Relaxed point defects in LaSi2 (I41/amd)

Each is one defect in a periodic cell, named by the atoms that it adds and removes. Nearby atoms may have rearranged, and its site needn't be the most stable one. Unless it was free, the lattice is the bulk crystal's, which may come from another functional.

One La vacancy (La17Si36), relaxed in PBEsol:
53
Lattice="6.3957 6.3957 6.9267 6.3957 -6.3957 6.9267 25.583 0 13.8533" pbc="T T T"
Si 4.252 -3.198 4.043
Si 4.244 1.061 4.019
La 6.396 -1.069 5.213
La 6.396 3.198 5.195
Si 8.453 -3.198 6.386
Si 8.533 1.046 6.371
Si 8.511 -5.313 7.49
Si 8.511 -1.083 7.49
Si 8.539 3.198 7.469
La 10.673 -3.198 8.66
La 10.67 1.076 8.658
La 14.913 1.076 8.658
La 10.67 5.319 8.658
Si 12.791 -5.341 9.847
Si 12.791 -1.055 9.847
Si 12.791 3.198 9.837
Si 10.64 -1.061 10.946
Si 14.943 -1.061 10.946
Si 14.935 3.198 10.97
La 17.058 -3.198 12.103
La 12.791 1.069 12.14
La 17.062 1.072 12.122
La 21.313 1.072 12.122
La 17.062 5.323 12.122
Si 19.187 -1.054 13.273
Si 14.929 -1.046 13.298
Si 23.446 -1.046 13.298
Si 19.187 3.198 13.303
Si 19.187 -3.198 14.406
Si 19.187 1.065 14.421
Si 23.468 1.083 14.417
Si 19.187 5.331 14.421
La 21.309 -1.076 15.585
La 25.583 -1.079 15.583
La 21.306 3.198 15.587
Si 23.45 -3.198 16.748
Si 27.716 -3.198 16.748
Si 23.468 1.082 16.753
Si 27.698 1.082 16.753
Si 23.468 5.313 16.753
Si 25.583 -3.198 17.867
Si 21.339 1.061 17.872
Si 25.583 1.141 17.857
Si 25.583 5.255 17.857
La 27.708 -1.072 19.048
La 27.712 3.198 19.03
Si 29.922 -3.198 20.24
Si 29.842 1.046 20.224
Si 25.583 1.054 20.2
Si 29.863 -1.083 21.344
Si 29.835 3.198 21.323
La 31.979 1.079 22.51
Si 34.094 -1.082 23.68

One Si vacancy (La18Si35), relaxed in PBEsol:
53
Lattice="6.3957 6.3957 6.9267 6.3957 -6.3957 6.9267 25.583 0 13.8533" pbc="T T T"
Si 4.218 1.066 3.991
La 6.396 -1.064 5.187
Si 8.511 1.066 6.347
Si 8.532 -3.203 6.379
Si 8.517 -1.06 7.485
Si 12.791 -0.977 7.482
Si 8.517 3.192 7.485
La 10.66 -3.193 8.665
La 10.65 1.066 8.657
La 10.66 5.324 8.665
Si 12.791 -5.33 9.829
Si 12.791 -1.068 9.835
Si 17.063 -1.071 9.833
Si 12.791 3.2 9.835
Si 10.654 -1.049 10.955
Si 14.929 -1.049 10.955
Si 10.654 3.181 10.955
Si 14.929 3.181 10.955
La 12.791 -3.2 12.114
La 17.026 -3.193 12.132
La 12.791 1.066 12.139
La 17.075 1.066 12.121
La 21.3 1.066 12.121
La 17.026 5.325 12.132
Si 14.928 -1.061 13.306
Si 19.187 -1.114 13.332
Si 23.447 -1.061 13.306
Si 19.187 3.246 13.332
Si 19.187 -3.287 14.409
Si 14.956 1.066 14.442
Si 19.187 1.066 14.41
Si 23.419 1.066 14.442
La 21.329 -5.33 15.584
La 21.319 -1.071 15.592
La 25.583 -1.067 15.575
La 21.319 3.203 15.592
Si 23.458 -3.192 16.76
Si 27.708 -3.192 16.76
Si 23.58 1.066 16.8
Si 27.586 1.066 16.8
Si 21.365 1.066 17.844
Si 25.583 -3.151 17.897
Si 25.583 5.283 17.897
La 27.744 -1.071 19.058
La 27.744 3.203 19.058
Si 25.583 1.066 20.059
Si 29.843 -3.203 20.233
Si 29.864 1.066 20.201
Si 29.857 -1.06 21.338
Si 29.857 3.192 21.338
La 31.979 -3.197 22.501
La 31.979 1.066 22.527
Si 34.103 -1.071 23.687
